Relaxed structures from a DFT study of self-trapped holes (a peroxide at charge +2) in amorphous In-Zn oxide (In:Zn = 1:3)

They can include metastable forms and reference structures, such as a clean host or a free molecule. Learned potentials proposed many of the starting structures, and made any amorphous part.

A periodic cell (In18O81Zn54, charge +2), relaxed in r2SCAN:
153
Lattice="12.3486 0 0 0 12.3486 0 0 0 12.3486" pbc="T T T"
Zn 2.699 0.558 0.009
O 7.354 10.818 0.119
O 3.483 5.151 0.213
O 6.043 6.81 0.171
In 12.325 11.546 0.163
In 5.8 1.804 0.262
In 7.067 8.665 0.333
In 11.643 2.225 0.386
O 1.03 7.422 0.429
O 4.573 0.013 0.544
O 7.902 1.373 0.477
O 3.166 2.485 0.62
O 11.452 9.798 0.706
O 0.906 0.919 0.966
Zn 0.055 5.853 1.149
O 8.962 7.94 1.066
O 0.441 3.958 1.276
Zn 4.487 6.436 1.256
O 3.473 8.138 1.524
Zn 4.15 3.893 1.624
O 8.13 5.032 1.6
Zn 9.783 9.706 1.579
Zn 9.92 4.123 1.683
Zn 9.017 1.137 2.116
O 5.782 2.867 2.093
Zn 1.597 8.242 2.053
Zn 7.057 11.131 2.057
O 10.546 2.317 2.226
O 8.991 11.494 2.246
In 1.687 2.547 2.35
Zn 4.01 12.036 2.363
O 6.612 9.15 2.459
Zn 8.945 6.632 2.576
Zn 7.361 3.779 2.818
O 0.226 6.784 2.997
In 4.687 8.532 3.168
O 5.885 12.113 3.184
O 2.68 0.832 3.322
O 10.219 5.211 3.3
O 4.852 6.303 3.276
O 1.049 9.583 3.301
O 3.245 3.719 3.355
O 11.759 12.244 3.44
Zn 6.366 1.535 3.502
O 9.922 9.3 3.534
O 3.828 10.444 3.462
O 8.215 1.999 3.734
Zn 1.203 11.833 3.763
Zn 11.374 1.727 3.914
In 11.755 8.474 3.915
Zn 10.171 11.309 3.867
Zn 7.949 9.043 3.97
O 0.508 3.017 4.179
In 12.181 5.047 4.156
Zn 6.448 6.322 4.372
O 8.236 7.177 4.418
Zn 3.717 2.176 4.475
O 7.315 4.597 4.568
Zn 3.537 5.293 4.553
Zn 2.459 9.626 4.738
Zn 5.231 11.06 4.702
O 3.687 8.208 5.047
Zn 9.207 4.772 5.058
O 5.563 2.083 5.171
O 1.664 5.31 5.31
O 6.647 9.823 5.293
Zn 8.679 1.651 5.629
O 1.683 11.178 5.566
O 10.665 1.626 5.747
O 9.626 11.2 5.703
Zn 1.494 3.361 5.921
O 10.954 4.874 5.955
O 11.277 8.037 5.999
O 0.419 8.437 6.019
In 6.456 3.696 6.24
O 6.186 6.923 6.25
Zn 5.212 8.656 6.176
O 2.901 2.057 6.253
O 4.46 4.555 6.271
Zn 5.654 0.72 6.523
Zn 1.429 6.779 6.55
Zn 7.827 10.885 6.493
O 4.537 11.515 6.487
Zn 2.768 0.135 6.561
Zn 8.006 7.541 6.567
O 8.614 3.383 6.693
Zn 10.225 9.551 6.731
Zn 10.762 0.022 6.899
O 7.599 0.462 6.883
In 11.06 3.115 7.228
Zn 0.841 10.531 7.172
O 8.464 9.251 7.501
Zn 10.701 6.097 7.575
Zn 3.858 3.086 7.651
In 4.899 6.114 7.692
O 0.841 3.327 7.809
O 11.367 10.706 7.757
O 8.784 6.344 7.879
O 2.835 6.456 7.908
O 4.749 8.68 8.035
O 0.151 6.463 8.107
O 1.684 12.258 8.146
O 5.253 1.674 8.155
O 6.427 4.295 8.247
Zn 4.991 10.568 8.227
O 11.113 1.313 8.421
Zn 1.624 5.036 8.669
O 1.529 9.383 8.656
In 8.461 4.245 8.779
Zn 3.055 8.198 8.822
O 10.563 4.401 8.853
In 7.187 0.81 9.006
Zn 0.087 8.106 8.992
In 0.75 1.47 9.204
O 6.652 11.081 9.158
O 3.583 3.895 9.428
Zn 8.203 9.889 9.435
Zn 7.614 6.896 9.453
Zn 4.168 1.009 9.602
O 5.705 6.353 9.612
O 8.572 2.217 9.722
Zn 11.001 10.649 9.709
O 4.005 11.329 9.743
In 1.974 11.026 9.926
Zn 5.428 4.297 10.015
O 9.233 11.516 10.035
Zn 10.176 0.964 10.072
O 11.201 8.782 10.207
O 0.091 11.826 10.39
O 2.53 1.38 10.499
O 1.232 5.169 10.593
O 5.878 0.924 10.701
In 11.45 4.633 10.732
O 8.412 5.497 10.656
O 8.054 8.371 10.669
O 0.191 2.746 10.838
O 3.1 7.95 10.765
Zn 5.019 7.564 10.88
In 5.612 11.231 11.208
In 2.371 3.468 11.262
Zn 9.39 7.1 11.542
Zn 8.374 2.865 11.593
O 6.394 3.613 11.556
Zn 2.261 6.46 11.625
O 5.19 9.309 11.796
Zn 11.875 8.264 11.921
O 10.567 0.516 12.021
O 11.092 6.31 11.984
Zn 8.804 12.013 12.044
O 10.11 3.605 12.106
O 2.092 10.859 12.092
Zn 7.195 5.281 12.238
Zn 3.248 9.308 12.277

A periodic cell (In18O81Zn54, charge +2), relaxed in HSE06:
153
Lattice="12.3486 0 0 0 12.3486 0 0 0 12.3486" pbc="T T T"
Zn 2.682 0.568 0.021
O 7.354 10.809 0.114
In 12.325 11.538 0.144
O 3.505 5.151 0.228
O 6.051 6.812 0.173
In 5.836 1.784 0.26
In 7.062 8.664 0.322
In 11.639 2.204 0.385
O 1.02 7.405 0.423
O 4.572 0.041 0.541
O 7.915 1.366 0.463
O 3.091 2.502 0.627
O 11.441 9.803 0.698
O 0.88 0.896 0.978
Zn 0.037 5.842 1.135
O 8.939 7.927 1.062
O 0.402 3.943 1.279
Zn 4.495 6.447 1.267
O 3.476 8.146 1.516
Zn 4.137 3.864 1.614
O 8.132 5.002 1.595
Zn 9.757 9.707 1.55
Zn 9.925 4.097 1.695
Zn 1.609 8.207 2.043
Zn 9.01 1.136 2.111
O 5.771 2.839 2.083
Zn 7.048 11.127 2.052
O 10.547 2.296 2.222
O 8.983 11.496 2.236
In 1.667 2.571 2.347
O 6.586 9.152 2.444
Zn 4.013 12.057 2.369
Zn 8.91 6.602 2.581
Zn 7.335 3.773 2.82
O 0.181 6.746 2.981
In 4.667 8.558 3.159
O 5.882 12.109 3.188
O 2.679 0.873 3.309
O 3.23 3.737 3.347
O 10.199 5.185 3.323
O 4.848 6.331 3.279
O 1.03 9.518 3.298
O 3.803 10.458 3.45
Zn 6.365 1.526 3.518
O 9.887 9.304 3.507
O 11.766 12.251 3.502
O 8.209 2.001 3.732
In 11.706 8.464 3.792
Zn 10.167 11.306 3.849
Zn 1.219 11.908 3.81
Zn 11.367 1.74 3.925
Zn 7.913 9.036 3.955
O 0.499 3.036 4.178
In 12.156 5.048 4.178
Zn 6.431 6.331 4.395
O 8.222 7.184 4.412
Zn 3.71 2.205 4.475
Zn 3.523 5.309 4.538
O 7.291 4.603 4.561
Zn 2.412 9.613 4.733
Zn 5.203 11.048 4.699
O 3.71 8.24 5.032
Zn 9.195 4.733 5.069
O 5.559 2.101 5.175
O 1.647 5.329 5.305
O 6.641 9.832 5.293
Zn 8.673 1.653 5.638
O 1.709 11.206 5.568
O 9.63 11.228 5.691
O 10.656 1.66 5.763
Zn 1.496 3.379 5.92
O 11.505 8.222 5.88
O 10.949 4.871 5.978
In 6.441 3.717 6.23
O 0.568 8.521 6.177
Zn 5.214 8.655 6.184
O 2.902 2.075 6.252
O 4.457 4.572 6.273
O 6.188 6.923 6.276
Zn 5.658 0.742 6.529
Zn 7.844 10.881 6.477
O 4.552 11.532 6.491
Zn 2.782 0.15 6.576
Zn 1.437 6.775 6.568
Zn 8.015 7.536 6.574
O 8.581 3.396 6.677
Zn 10.272 9.589 6.69
Zn 10.783 0.037 6.886
O 7.594 0.46 6.89
In 11.083 3.115 7.244
Zn 0.88 10.521 7.179
O 8.521 9.245 7.471
Zn 10.69 6.046 7.633
Zn 3.869 3.089 7.655
In 4.893 6.114 7.695
O 11.398 10.732 7.742
O 0.838 3.329 7.81
O 8.776 6.323 7.886
O 2.841 6.453 7.929
O 4.758 8.692 8.04
O 0.132 6.462 8.115
O 5.247 1.67 8.172
O 6.42 4.28 8.24
Zn 4.993 10.579 8.233
O 1.707 12.278 8.165
O 11.13 1.32 8.423
Zn 1.613 5.042 8.686
O 1.574 9.408 8.7
In 8.446 4.224 8.765
Zn 3.078 8.199 8.842
O 10.545 4.367 8.873
In 7.17 0.804 8.998
Zn 0.127 8.13 8.964
In 0.75 1.465 9.215
O 6.665 11.081 9.16
O 3.575 3.877 9.444
Zn 8.218 9.877 9.419
Zn 7.607 6.869 9.463
Zn 4.173 1.004 9.627
O 5.695 6.339 9.603
O 8.557 2.199 9.703
Zn 11.03 10.646 9.69
O 4.017 11.331 9.76
In 1.988 11.054 9.935
Zn 5.424 4.288 10.013
O 9.255 11.494 10.034
Zn 10.172 0.949 10.057
O 11.237 8.786 10.188
O 0.104 11.836 10.389
O 2.526 1.38 10.505
O 1.224 5.148 10.61
O 5.895 0.907 10.706
In 11.446 4.609 10.745
O 8.395 5.463 10.654
O 8.049 8.355 10.66
O 0.187 2.735 10.84
O 3.117 7.92 10.779
Zn 5.029 7.547 10.89
In 5.62 11.227 11.206
In 2.357 3.456 11.253
Zn 8.381 2.86 11.573
O 6.387 3.593 11.559
Zn 2.267 6.438 11.642
Zn 9.367 7.067 11.551
O 5.201 9.313 11.785
Zn 11.871 8.261 11.91
O 10.573 0.509 12.011
O 11.082 6.297 11.962
Zn 8.805 12.007 12.023
O 10.117 3.587 12.106
O 2.091 10.857 12.085
Zn 7.177 5.263 12.244
Zn 3.255 9.302 12.255

A periodic cell (In18O81Zn54, charge +1, net moment 1 μB), relaxed in HSE06:
153
Lattice="12.3486 0 0 0 12.3486 0 0 0 12.3486" pbc="T T T"
O 7.343 10.844 0.118
In 12.347 11.565 0.124
O 3.503 5.179 0.213
O 6.033 6.84 0.202
In 5.868 1.789 0.27
In 7.075 8.692 0.331
In 11.661 2.223 0.387
O 4.562 0.064 0.543
O 7.946 1.372 0.473
O 1.004 7.383 0.492
O 3.081 2.542 0.599
O 11.474 9.826 0.632
O 0.904 0.916 0.972
O 8.96 7.929 1.051
Zn 12.303 5.856 1.174
Zn 4.461 6.478 1.283
O 0.365 3.973 1.376
Zn 4.157 3.879 1.583
O 8.134 4.968 1.565
O 3.378 8.141 1.601
Zn 9.902 9.614 1.636
Zn 9.917 4.056 1.686
Zn 9.037 1.09 2.131
O 5.773 2.829 2.09
Zn 7.097 11.131 2.074
O 10.565 2.262 2.223
Zn 1.498 8.058 2.221
In 1.7 2.577 2.333
O 9.036 11.455 2.264
O 6.589 9.179 2.427
Zn 4.022 12.049 2.363
Zn 8.908 6.573 2.535
Zn 7.326 3.778 2.815
O 0.117 6.747 3.084
In 4.689 8.584 3.155
O 5.882 12.103 3.183
O 2.732 0.908 3.306
O 3.264 3.734 3.32
O 10.213 5.135 3.293
O 4.836 6.318 3.277
Zn 6.396 1.509 3.525
O 0.876 9.404 3.468
O 3.748 10.467 3.451
O 11.835 12.234 3.504
O 9.993 9.269 3.56
O 8.236 1.986 3.74
Zn 11.379 1.711 3.928
Zn 7.984 9.067 3.927
Zn 10.27 11.234 3.883
Zn 1.285 12.028 3.9
In 12.201 4.945 4.117
O 0.556 2.958 4.184
O 8.152 7.188 4.236
Zn 6.422 6.336 4.397
In 11.595 8.218 4.38
Zn 3.753 2.227 4.473
O 7.315 4.601 4.55
Zn 3.569 5.284 4.526
Zn 5.181 11.031 4.697
Zn 2.43 9.563 4.818
Zn 9.236 4.662 5.02
O 3.896 8.309 5.067
O 5.598 2.116 5.176
O 6.705 9.897 5.239
O 1.702 5.284 5.273
Zn 8.713 1.638 5.648
O 1.791 11.261 5.581
O 0.9 8.534 5.735
O 9.669 11.228 5.722
O 10.694 1.645 5.772
Zn 1.529 3.374 5.937
O 11.006 4.791 5.911
O 10.412 7.787 6.07
In 6.497 3.731 6.237
Zn 5.424 8.679 6.217
O 2.958 2.097 6.26
O 4.524 4.6 6.269
O 6.348 6.933 6.293
Zn 1.583 6.847 6.438
Zn 5.694 0.753 6.521
Zn 8.283 7.518 6.466
Zn 7.864 10.911 6.487
O 4.6 11.539 6.507
Zn 2.844 0.179 6.628
O 8.625 3.4 6.664
Zn 10.189 9.548 6.812
Zn 10.814 0.015 6.901
O 7.619 0.487 6.914
Zn 0.912 10.51 7.117
In 11.105 3.127 7.253
Zn 10.72 6.217 7.365
O 8.38 9.317 7.565
Zn 3.916 3.138 7.656
In 4.983 6.167 7.674
O 11.44 10.675 7.727
O 0.868 3.329 7.818
O 8.779 6.312 7.936
O 0.215 6.525 7.931
O 2.911 6.46 7.88
O 4.816 8.693 8.052
O 5.254 1.675 8.166
O 1.715 12.281 8.168
O 6.466 4.275 8.253
Zn 5.03 10.584 8.251
O 11.146 1.314 8.429
Zn 1.581 5.113 8.609
O 1.599 9.39 8.624
In 8.509 4.298 8.755
O 10.606 4.414 8.845
Zn 3.114 8.19 8.821
Zn 0.136 8.111 8.904
In 7.153 0.864 9.016
In 0.761 1.466 9.227
O 6.651 11.149 9.23
Zn 7.628 6.924 9.438
Zn 8.184 9.915 9.45
O 3.632 3.88 9.455
Zn 4.17 1.011 9.616
O 5.713 6.362 9.62
O 8.577 2.224 9.708
Zn 11.053 10.628 9.69
O 4.011 11.335 9.756
In 1.99 11.017 9.91
Zn 5.471 4.312 10.011
Zn 10.162 0.949 10.054
O 9.3 11.476 10.063
O 11.308 8.769 10.17
O 0.123 11.838 10.369
O 2.532 1.401 10.494
O 1.232 5.194 10.55
O 5.867 0.944 10.72
In 11.459 4.628 10.72
O 8.396 5.493 10.672
O 8.039 8.38 10.69
O 3.096 7.942 10.78
O 0.225 2.768 10.857
Zn 5.022 7.57 10.905
In 2.392 3.496 11.2
In 5.598 11.245 11.23
Zn 8.393 2.886 11.577
O 6.404 3.607 11.574
Zn 9.363 7.071 11.556
Zn 2.238 6.461 11.654
O 5.168 9.33 11.836
Zn 11.909 8.257 11.904
O 10.599 0.527 12.007
O 11.091 6.306 11.953
Zn 8.841 11.987 12.044
O 10.143 3.593 12.095
O 2.095 10.864 12.068
Zn 7.162 5.298 12.238
Zn 2.694 0.597 12.347
Zn 3.214 9.284 12.321
